Relaxed point defects in AcIr4B4 (P42/n)

Each is one defect in a periodic cell, named by the atoms that it adds and removes. Nearby atoms may have rearranged, and its site needn't be the most stable one. Unless it was free, the lattice is the bulk crystal's, which may come from another functional.

One interstitial H atom (Ac4B16HIr16), relaxed in r2SCAN with the lattice free:
37
Lattice="-0.0013 0.0065 7.9421 7.8121 0.0052 3.9698 -7.8095 7.8368 -7.9344" pbc="T T T"
Ir -6.688 7.127 -5.401
B -4.542 7.402 -5.401
B -4.132 4.64 -3.408
Ir -4.602 6.728 -3.394
B 0.268 7.135 -3.409
Ir -2.768 3.241 -2.612
B 0.729 4.209 -1.419
Ir -6.678 7.14 -1.419
B -4.596 7.626 -1.419
Ac -1.917 5.917 -1.019
Ir -0.678 2.84 -0.626
Ir -4.589 6.725 0.549
B -4.124 4.636 0.559
Ir 0.742 5.04 0.573
B 0.286 7.142 0.564
Ac 1.945 1.952 0.923
Ir -2.766 3.23 1.379
B -0.674 3.673 1.372
Ir 2.83 4.642 2.546
B 0.758 4.148 2.552
H 3.175 1.613 2.987
Ac -1.904 5.867 2.965
B -0.187 0.734 3.348
Ir 4.61 1.096 3.354
Ir -0.664 2.805 3.355
B 4.302 3.312 3.359
Ir 0.742 5.049 4.522
Ac 1.95 2.009 5.024
B 4.628 0.268 5.349
Ir 6.72 0.717 5.322
B -0.687 3.708 5.329
Ir 2.83 4.669 6.515
B -0.262 0.722 7.312
Ir 4.621 1.143 7.329
B 4.157 3.227 7.326
B 4.687 0.197 9.274
Ir 6.726 0.715 9.297
